Relaxed structures: Zn0.4375Cd0.5625Se/Hg0.5625Cd0.4375S on InP(110)

Each layer is strained to the substrate's lattice, and an alloy is one quasirandom cell.

A superlattice of the two layers (Cd32Hg18S32Se32Zn14), relaxed in r2SCAN:
128
Lattice="8.3226 0 0 0 11.77 0 0 0 33.4425" pbc="T T T"
Zn 0.014 0.052 1.009
Zn 4.141 0.063 1.014
Se 6.354 4.576 0.975
Zn 0.023 6.006 1.003
Cd 4.133 5.983 0.98
Se 1.967 4.492 1.108
Se 2.077 10.451 1.143
Se 6.241 10.482 1.101
Se 8.32 7.543 2.94
Se 0.098 1.516 2.985
Se 4.045 1.544 2.98
Zn 2.053 2.985 3.038
Se 4.161 7.642 3.021
Zn 6.265 8.942 3.016
Cd 6.246 3.003 3.076
Zn 2.054 8.924 3.08
Cd 0.035 0.014 5.138
Cd 4.104 0.003 5.132
Se 2.073 4.353 5.07
Cd 0.043 6.047 5.13
Cd 4.102 6.042 5.114
Se 6.243 10.244 5.073
Se 6.234 4.504 5.224
Se 2.055 10.12 5.23
Cd 2.063 2.99 7.337
Se 4.045 7.516 7.297
Se 4.157 1.389 7.388
Se 8.321 1.363 7.395
Cd 6.254 2.981 7.37
Se 0.115 7.421 7.401
Zn 2.055 8.914 7.385
Cd 6.266 8.931 7.365
Zn 0.036 0 9.42
Zn 4.123 0.007 9.409
Se 6.355 4.624 9.42
Zn 0.034 6.025 9.415
Cd 4.12 5.997 9.428
Se 2.079 10.359 9.404
Se 1.961 4.502 9.5
Se 6.241 10.482 9.511
Se 4.039 1.529 11.334
Se 8.322 7.566 11.33
Se 0.114 1.484 11.37
Zn 2.053 2.972 11.415
Zn 2.06 8.93 11.434
Zn 6.265 8.945 11.426
Cd 6.257 2.966 11.47
Se 4.165 7.652 11.465
Se 2.081 4.36 13.433
Cd 0.055 0.002 13.546
Cd 0.045 6.032 13.478
Cd 4.112 6.037 13.539
Se 6.248 10.245 13.487
Cd 4.104 11.765 13.485
Se 6.239 4.496 13.61
Se 2.073 10.098 13.612
Se 4.161 1.435 15.691
Se 0 1.455 15.728
Cd 2.086 3.038 15.722
Se 0.114 7.425 15.724
Cd 6.239 8.882 15.745
Cd 6.236 3.033 15.793
Se 4.054 7.412 15.787
Zn 2.092 8.858 15.768
S 2.082 10.158 17.707
S 2.093 4.376 17.864
S 6.224 4.403 17.908
Hg 0.005 5.862 17.862
Cd 4.146 5.857 17.914
S 6.245 10.232 17.884
Hg 0.027 11.679 17.876
Hg 4.139 11.685 17.856
S 0.002 1.407 19.942
S 4.181 1.386 19.948
Hg 2.098 2.873 19.937
Cd 6.248 2.869 19.931
Hg 2.079 8.773 19.867
S 0.002 7.292 19.981
S 4.156 7.284 19.996
Hg 6.24 8.76 19.972
S 2.097 4.334 22.048
S 6.223 4.316 22.023
S 2.091 10.244 21.977
Cd 4.16 11.712 22.039
Hg 8.321 11.713 22.047
Cd 4.163 5.807 22.053
Hg 8.317 5.791 22.059
S 6.228 10.243 22.061
S 0 1.427 24.129
S 4.159 1.406 24.113
Cd 2.084 2.866 24.121
Cd 6.237 2.869 24.108
S 4.185 7.283 24.113
S 8.318 7.295 24.131
Hg 2.093 8.765 24.064
Cd 6.248 8.764 24.12
S 2.097 4.345 26.186
S 6.225 4.335 26.18
Cd 4.162 5.821 26.18
Hg 8.321 5.815 26.225
S 2.086 10.219 26.182
S 6.248 10.216 26.201
Hg 0.006 11.705 26.216
Hg 4.166 11.71 26.221
S 0.001 1.432 28.288
S 4.189 1.4 28.323
Hg 2.106 2.892 28.286
Cd 6.248 2.888 28.253
S 4.161 7.248 28.269
S 0.003 7.257 28.337
Hg 2.084 8.744 28.273
Hg 6.24 8.743 28.291
S 2.09 10.261 30.337
S 2.1 4.323 30.415
S 6.223 4.304 30.359
Cd 4.167 5.804 30.354
Hg 8.314 5.788 30.449
S 6.24 10.243 30.365
Cd 4.169 11.708 30.404
Hg 8.321 11.722 30.371
S 4.18 7.389 32.328
Cd 6.253 2.834 32.434
S 0.004 1.355 32.525
S 4.16 1.367 32.525
Cd 2.072 2.841 32.479
S 0.005 7.307 32.519
Hg 2.068 8.837 32.47
Cd 6.272 8.823 32.47
